Relaxed structures from a DFT study of SiCl4 adsorbed on bare Rh(111)

They can include metastable forms and reference structures, such as a clean host or a free molecule. Learned potentials proposed many of the starting structures, and made any amorphous part.

A slab (Cl4Rh64Si), relaxed in r2SCAN+rVV10 with the first 32 atoms held:
69
Lattice="10.7142 0 0 -5.3571 9.2788 0 0 0 27" pbc="T T F"
Rh 0 1.546 5
Rh 2.679 1.546 5
Rh 5.357 1.546 5
Rh 8.036 1.546 5
Rh -1.339 3.866 5
Rh 1.339 3.866 5
Rh 4.018 3.866 5
Rh 6.696 3.866 5
Rh -2.679 6.186 5
Rh 0 6.186 5
Rh 2.679 6.186 5
Rh 5.357 6.186 5
Rh -4.018 8.506 5
Rh -1.339 8.506 5
Rh 1.339 8.506 5
Rh 4.018 8.506 5
Rh 1.339 0.773 7.187
Rh 4.018 0.773 7.187
Rh 6.696 0.773 7.187
Rh 9.375 0.773 7.187
Rh 0 3.093 7.187
Rh 2.679 3.093 7.187
Rh 5.357 3.093 7.187
Rh 8.036 3.093 7.187
Rh -1.339 5.413 7.187
Rh 1.339 5.413 7.187
Rh 4.018 5.413 7.187
Rh 6.696 5.413 7.187
Rh -2.679 7.732 7.187
Rh 0 7.732 7.187
Rh 2.679 7.732 7.187
Rh 5.357 7.732 7.187
Rh 2.674 0.002 9.328
Rh 5.354 0.001 9.331
Rh 8.03 0.002 9.331
Rh 10.71 0.002 9.329
Rh 1.334 2.324 9.337
Rh 4.012 2.325 9.331
Rh 6.691 2.323 9.334
Rh 9.371 2.324 9.331
Rh 5.35 4.642 9.331
Rh 8.033 4.642 9.33
Rh -1.342 6.961 9.338
Rh 4.011 6.961 9.337
Rh 6.692 6.962 9.329
Rh 0 4.645 9.358
Rh 2.668 4.645 9.356
Rh 1.334 6.956 9.358
Rh -0.015 1.542 11.481
Rh 2.678 1.54 11.481
Rh 5.35 1.552 11.489
Rh 8.027 1.552 11.489
Rh -1.365 3.86 11.482
Rh 1.333 3.851 11.527
Rh 4.028 3.86 11.484
Rh 6.689 3.869 11.489
Rh -2.702 6.189 11.481
Rh -0.025 6.2 11.536
Rh 2.689 6.199 11.527
Rh 5.363 6.19 11.481
Rh -4.027 8.511 11.487
Rh -1.354 8.524 11.481
Rh 1.332 8.531 11.482
Rh 4.015 8.521 11.481
Cl 1.329 3.505 14.306
Cl -0.33 6.377 14.262
Cl 2.987 6.379 14.303
Si 1.323 5.425 14.972
Cl 1.294 5.444 16.989

A slab (Cl4Rh64Si), relaxed in r2SCAN+rVV10 with the first 32 atoms held:
69
Lattice="10.7142 0 0 -5.3571 9.2788 0 0 0 27" pbc="T T F"
Rh 0 1.546 5
Rh 2.679 1.546 5
Rh 5.357 1.546 5
Rh 8.036 1.546 5
Rh -1.339 3.866 5
Rh 1.339 3.866 5
Rh 4.018 3.866 5
Rh 6.696 3.866 5
Rh -2.679 6.186 5
Rh 0 6.186 5
Rh 2.679 6.186 5
Rh 5.357 6.186 5
Rh -4.018 8.506 5
Rh -1.339 8.506 5
Rh 1.339 8.506 5
Rh 4.018 8.506 5
Rh 1.339 0.773 7.187
Rh 4.018 0.773 7.187
Rh 6.696 0.773 7.187
Rh 9.375 0.773 7.187
Rh 0 3.093 7.187
Rh 2.679 3.093 7.187
Rh 5.357 3.093 7.187
Rh 8.036 3.093 7.187
Rh -1.339 5.413 7.187
Rh 1.339 5.413 7.187
Rh 4.018 5.413 7.187
Rh 6.696 5.413 7.187
Rh -2.679 7.732 7.187
Rh 0 7.732 7.187
Rh 2.679 7.732 7.187
Rh 5.357 7.732 7.187
Rh 2.683 -0.001 9.331
Rh -1.34 2.326 9.332
Rh 1.331 2.331 9.329
Rh 4.012 2.323 9.327
Rh 6.696 2.318 9.325
Rh -0.004 4.649 9.34
Rh 5.353 4.644 9.324
Rh -4.018 6.957 9.331
Rh -1.336 6.965 9.327
Rh 4.002 6.959 9.348
Rh 0.002 9.273 9.339
Rh 2.671 9.275 9.35
Rh -0.006 0.017 9.358
Rh -2.658 4.634 9.359
Rh 2.652 4.644 9.371
Rh 1.339 6.971 9.373
Rh 0.001 1.5 11.518
Rh 2.703 1.532 11.478
Rh 5.342 1.579 11.473
Rh 8.008 1.554 11.473
Rh -1.386 3.9 11.533
Rh 1.363 3.863 11.51
Rh 4.034 3.856 11.475
Rh 6.682 3.875 11.482
Rh -2.693 6.2 11.489
Rh 5.374 6.191 11.48
Rh -4.018 8.498 11.483
Rh -1.378 8.514 11.482
Rh 4.037 8.511 11.476
Rh -0.016 6.215 11.557
Rh 2.729 6.168 11.577
Rh 1.338 8.564 11.577
Cl -0.034 3.038 13.35
Si 0.683 6.746 13.604
Cl 1.093 8.817 14.044
Cl 2.645 5.979 14.063
Cl -0.424 6.186 15.246

A slab (Cl4Rh64Si), relaxed in r2SCAN+rVV10 with the first 32 atoms held:
69
Lattice="10.7142 0 0 -5.3571 9.2788 0 0 0 27" pbc="T T F"
Rh 0 1.546 5
Rh 2.679 1.546 5
Rh 5.357 1.546 5
Rh 8.036 1.546 5
Rh -1.339 3.866 5
Rh 1.339 3.866 5
Rh 4.018 3.866 5
Rh 6.696 3.866 5
Rh -2.679 6.186 5
Rh 0 6.186 5
Rh 2.679 6.186 5
Rh 5.357 6.186 5
Rh -4.018 8.506 5
Rh -1.339 8.506 5
Rh 1.339 8.506 5
Rh 4.018 8.506 5
Rh 1.339 0.773 7.187
Rh 4.018 0.773 7.187
Rh 6.696 0.773 7.187
Rh 9.375 0.773 7.187
Rh 0 3.093 7.187
Rh 2.679 3.093 7.187
Rh 5.357 3.093 7.187
Rh 8.036 3.093 7.187
Rh -1.339 5.413 7.187
Rh 1.339 5.413 7.187
Rh 4.018 5.413 7.187
Rh 6.696 5.413 7.187
Rh -2.679 7.732 7.187
Rh 0 7.732 7.187
Rh 2.679 7.732 7.187
Rh 5.357 7.732 7.187
Rh 8.028 0.003 9.331
Rh 10.712 0.002 9.331
Rh 1.337 2.321 9.338
Rh 6.69 2.322 9.337
Rh 9.37 2.322 9.328
Rh -0.004 4.642 9.328
Rh 2.675 4.641 9.33
Rh 5.351 4.641 9.331
Rh 8.031 4.642 9.328
Rh -1.344 6.964 9.337
Rh 1.333 6.964 9.331
Rh 4.012 6.962 9.334
Rh 6.692 6.964 9.331
Rh 2.679 0.006 9.358
Rh 5.347 0.006 9.357
Rh 4.013 2.317 9.357
Rh -0.023 1.55 11.48
Rh 2.653 1.561 11.535
Rh 5.367 1.56 11.528
Rh 8.041 1.55 11.481
Rh -1.348 3.871 11.487
Rh 1.325 3.885 11.48
Rh 4.01 3.892 11.482
Rh 6.693 3.882 11.481
Rh -2.694 6.181 11.481
Rh 0 6.179 11.481
Rh 2.672 6.191 11.489
Rh 5.348 6.191 11.49
Rh -4.044 8.499 11.482
Rh -1.345 8.49 11.528
Rh 1.35 8.5 11.484
Rh 4.01 8.509 11.489
Cl 2.344 1.737 14.265
Cl 5.661 1.742 14.299
Cl -1.351 8.146 14.294
Si 3.999 0.785 14.969
Cl 3.975 0.794 16.986

A slab (Cl4Rh64Si), relaxed in rev-vdW-DF2 with the first 32 atoms held:
69
Lattice="10.7806 0 0 -5.3903 9.3363 0 0 0 27.1674" pbc="T T F"
Rh 0 1.556 5.031
Rh 2.696 1.556 5.031
Rh 5.39 1.556 5.031
Rh 8.086 1.556 5.031
Rh -1.347 3.89 5.031
Rh 1.347 3.89 5.031
Rh 4.043 3.89 5.031
Rh 6.737 3.89 5.031
Rh -2.696 6.224 5.031
Rh 0 6.224 5.031
Rh 2.696 6.224 5.031
Rh 5.39 6.224 5.031
Rh -4.043 8.559 5.031
Rh -1.347 8.559 5.031
Rh 1.347 8.559 5.031
Rh 4.043 8.559 5.031
Rh 1.347 0.778 7.232
Rh 4.043 0.778 7.232
Rh 6.737 0.778 7.232
Rh 9.433 0.778 7.232
Rh 0 3.112 7.232
Rh 2.696 3.112 7.232
Rh 5.39 3.112 7.232
Rh 8.086 3.112 7.232
Rh -1.347 5.447 7.232
Rh 1.347 5.447 7.232
Rh 4.043 5.447 7.232
Rh 6.738 5.447 7.232
Rh -2.696 7.78 7.232
Rh 0 7.78 7.232
Rh 2.696 7.78 7.232
Rh 5.39 7.78 7.232
Rh 2.69 0.003 9.392
Rh 5.386 0.001 9.397
Rh 8.078 0.002 9.397
Rh 10.774 0.003 9.393
Rh 1.342 2.338 9.393
Rh 4.036 2.337 9.392
Rh 6.732 2.337 9.395
Rh 9.428 2.337 9.392
Rh -0.005 4.674 9.399
Rh 2.688 4.675 9.402
Rh 5.383 4.672 9.394
Rh 8.08 4.672 9.395
Rh -1.351 7.005 9.398
Rh 1.343 7.005 9.422
Rh 4.033 7.004 9.402
Rh 6.732 7.006 9.392
Rh -0.008 1.561 11.562
Rh 2.686 1.56 11.561
Rh 5.379 1.568 11.557
Rh 8.08 1.568 11.558
Rh -1.361 3.888 11.557
Rh 1.338 3.882 11.554
Rh 4.042 3.884 11.557
Rh 6.73 3.894 11.565
Rh -2.713 6.228 11.556
Rh -0.023 6.223 11.587
Rh 2.7 6.222 11.602
Rh 5.395 6.228 11.556
Rh -4.051 8.564 11.561
Rh -1.365 8.569 11.556
Rh 1.338 8.58 11.582
Rh 4.044 8.571 11.554
Cl 2.988 6.061 14.397
Cl -0.343 6.059 14.534
Cl 1.325 8.947 14.592
Si 1.346 6.999 15.197
Cl 1.441 6.899 17.224

A slab (Cl4Rh64Si), relaxed in vdW-DF2 with the first 32 atoms held:
69
Lattice="11.1738 0 0 -5.5869 9.6768 0 0 0 28.1583" pbc="T T F"
Rh 0 1.612 5.215
Rh 2.794 1.612 5.215
Rh 5.587 1.612 5.215
Rh 8.381 1.612 5.215
Rh -1.396 4.032 5.215
Rh 1.396 4.032 5.215
Rh 4.19 4.032 5.215
Rh 6.983 4.032 5.215
Rh -2.794 6.451 5.215
Rh 0 6.451 5.215
Rh 2.794 6.451 5.215
Rh 5.587 6.451 5.215
Rh -4.19 8.871 5.215
Rh -1.396 8.871 5.215
Rh 1.396 8.871 5.215
Rh 4.19 8.871 5.215
Rh 1.396 0.806 7.495
Rh 4.19 0.806 7.495
Rh 6.983 0.806 7.495
Rh 9.777 0.806 7.495
Rh 0 3.226 7.495
Rh 2.794 3.226 7.495
Rh 5.587 3.226 7.495
Rh 8.381 3.226 7.495
Rh -1.396 5.645 7.495
Rh 1.396 5.645 7.495
Rh 4.19 5.645 7.495
Rh 6.983 5.645 7.495
Rh -2.794 8.064 7.495
Rh 0 8.064 7.495
Rh 2.794 8.064 7.495
Rh 5.587 8.064 7.495
Rh 2.788 0.003 9.735
Rh 5.582 0.003 9.736
Rh 8.374 0.003 9.736
Rh 11.168 0.003 9.735
Rh 1.391 2.422 9.735
Rh 4.184 2.422 9.734
Rh 6.978 2.422 9.736
Rh 9.772 2.422 9.734
Rh -0.005 4.842 9.736
Rh 2.788 4.842 9.736
Rh 5.581 4.842 9.736
Rh 8.375 4.842 9.736
Rh -1.402 7.261 9.736
Rh 1.391 7.261 9.744
Rh 4.184 7.261 9.737
Rh 6.978 7.261 9.735
Rh -0.008 1.617 11.985
Rh 2.785 1.618 11.984
Rh 5.577 1.621 11.982
Rh 8.374 1.621 11.982
Rh -1.407 4.034 11.982
Rh 1.389 4.032 11.981
Rh 4.184 4.034 11.983
Rh 6.975 4.037 11.986
Rh -2.805 6.455 11.982
Rh -0.014 6.453 11.989
Rh 2.791 6.453 11.989
Rh 5.583 6.455 11.983
Rh -4.198 8.875 11.984
Rh -1.409 8.878 11.981
Rh 1.388 8.882 11.989
Rh 4.186 8.877 11.981
Cl -0.3 6.298 15.456
Cl 3.064 6.297 15.462
Cl 1.382 9.21 15.471
Si 1.381 7.266 16.155
Cl 1.377 7.257 18.209

A slab (Cl4Rh64Si), relaxed in rev-vdW-DF2 with the first 32 atoms held:
69
Lattice="10.7806 0 0 -5.3903 9.3363 0 0 0 27.1674" pbc="T T F"
Rh 0 1.556 5.031
Rh 2.696 1.556 5.031
Rh 5.39 1.556 5.031
Rh 8.086 1.556 5.031
Rh -1.347 3.89 5.031
Rh 1.347 3.89 5.031
Rh 4.043 3.89 5.031
Rh 6.737 3.89 5.031
Rh -2.696 6.224 5.031
Rh 0 6.224 5.031
Rh 2.696 6.224 5.031
Rh 5.39 6.224 5.031
Rh -4.043 8.559 5.031
Rh -1.347 8.559 5.031
Rh 1.347 8.559 5.031
Rh 4.043 8.559 5.031
Rh 1.347 0.778 7.232
Rh 4.043 0.778 7.232
Rh 6.737 0.778 7.232
Rh 9.433 0.778 7.232
Rh 0 3.112 7.232
Rh 2.696 3.112 7.232
Rh 5.39 3.112 7.232
Rh 8.086 3.112 7.232
Rh -1.347 5.447 7.232
Rh 1.347 5.447 7.232
Rh 4.043 5.447 7.232
Rh 6.738 5.447 7.232
Rh -2.696 7.78 7.232
Rh 0 7.78 7.232
Rh 2.696 7.78 7.232
Rh 5.39 7.78 7.232
Rh 2.698 0.002 9.39
Rh 8.078 0.001 9.391
Rh 10.769 0.016 9.416
Rh 1.339 2.342 9.392
Rh 4.038 2.335 9.394
Rh 6.734 2.33 9.39
Rh 9.426 2.334 9.396
Rh -2.681 4.659 9.411
Rh -0.003 4.681 9.417
Rh 2.671 4.674 9.438
Rh 5.383 4.671 9.385
Rh -1.342 7.005 9.398
Rh 1.34 6.998 9.428
Rh 4.027 7.003 9.398
Rh 6.734 7.002 9.384
Rh -0.002 9.333 9.392
Rh -2.732 6.234 11.547
Rh 5.407 6.225 11.544
Rh 4.05 8.568 11.546
Rh -0.003 1.51 11.589
Rh 2.718 1.542 11.554
Rh 8.044 1.549 11.559
Rh 5.383 1.565 11.559
Rh -1.403 3.904 11.592
Rh 1.378 3.889 11.588
Rh 4.057 3.878 11.555
Rh 6.718 3.891 11.555
Rh -0.052 6.243 11.631
Rh 2.739 6.207 11.637
Rh -4.047 8.551 11.552
Rh -1.377 8.581 11.551
Rh 1.344 8.579 11.625
Cl -0.018 3.076 13.42
Si 1.345 7.852 13.736
Cl 2.916 6.409 14.14
Cl -0.329 6.54 14.147
Cl 1.409 9.088 15.391

A slab (Cl4Rh64Si), relaxed in vdW-DF2 with the first 32 atoms held:
69
Lattice="11.1738 0 0 -5.5869 9.6768 0 0 0 28.1583" pbc="T T F"
Rh 0 1.612 5.215
Rh 2.794 1.612 5.215
Rh 5.587 1.612 5.215
Rh 8.381 1.612 5.215
Rh -1.396 4.032 5.215
Rh 1.396 4.032 5.215
Rh 4.19 4.032 5.215
Rh 6.983 4.032 5.215
Rh -2.794 6.451 5.215
Rh 0 6.451 5.215
Rh 2.794 6.451 5.215
Rh 5.587 6.451 5.215
Rh -4.19 8.871 5.215
Rh -1.396 8.871 5.215
Rh 1.396 8.871 5.215
Rh 4.19 8.871 5.215
Rh 1.396 0.806 7.495
Rh 4.19 0.806 7.495
Rh 6.983 0.806 7.495
Rh 9.777 0.806 7.495
Rh 0 3.226 7.495
Rh 2.794 3.226 7.495
Rh 5.587 3.226 7.495
Rh 8.381 3.226 7.495
Rh -1.396 5.645 7.495
Rh 1.396 5.645 7.495
Rh 4.19 5.645 7.495
Rh 6.983 5.645 7.495
Rh -2.794 8.064 7.495
Rh 0 8.064 7.495
Rh 2.794 8.064 7.495
Rh 5.587 8.064 7.495
Rh 2.796 0.002 9.733
Rh 1.39 2.428 9.731
Rh 4.186 2.419 9.734
Rh 6.983 2.412 9.729
Rh 9.771 2.418 9.739
Rh 0 4.843 9.737
Rh 5.58 4.841 9.724
Rh -1.39 7.26 9.724
Rh 1.392 7.263 9.749
Rh 4.17 7.257 9.743
Rh 6.977 7.258 9.724
Rh 0.003 9.674 9.736
Rh 2.779 9.673 9.737
Rh -0.012 0.023 9.765
Rh -2.775 4.825 9.761
Rh 2.769 4.846 9.793
Rh 0.002 1.556 12.016
Rh 2.822 1.593 11.973
Rh 5.579 1.619 11.978
Rh 8.337 1.607 11.976
Rh 1.436 4.044 12.005
Rh 4.209 4.021 11.977
Rh 6.962 4.036 11.977
Rh -1.464 4.068 12.026
Rh -2.813 6.468 11.973
Rh -0.039 6.484 11.962
Rh 5.602 6.451 11.967
Rh -4.189 8.858 11.977
Rh -1.415 8.874 11.979
Rh 4.204 8.874 11.959
Rh 2.811 6.446 12.068
Rh 1.382 8.884 12.121
Cl -0.031 3.231 13.939
Si 1.542 8.61 14.392
Cl 2.65 6.707 14.704
Cl 8.266 0.323 15.497
Cl -0.219 8.31 15.51
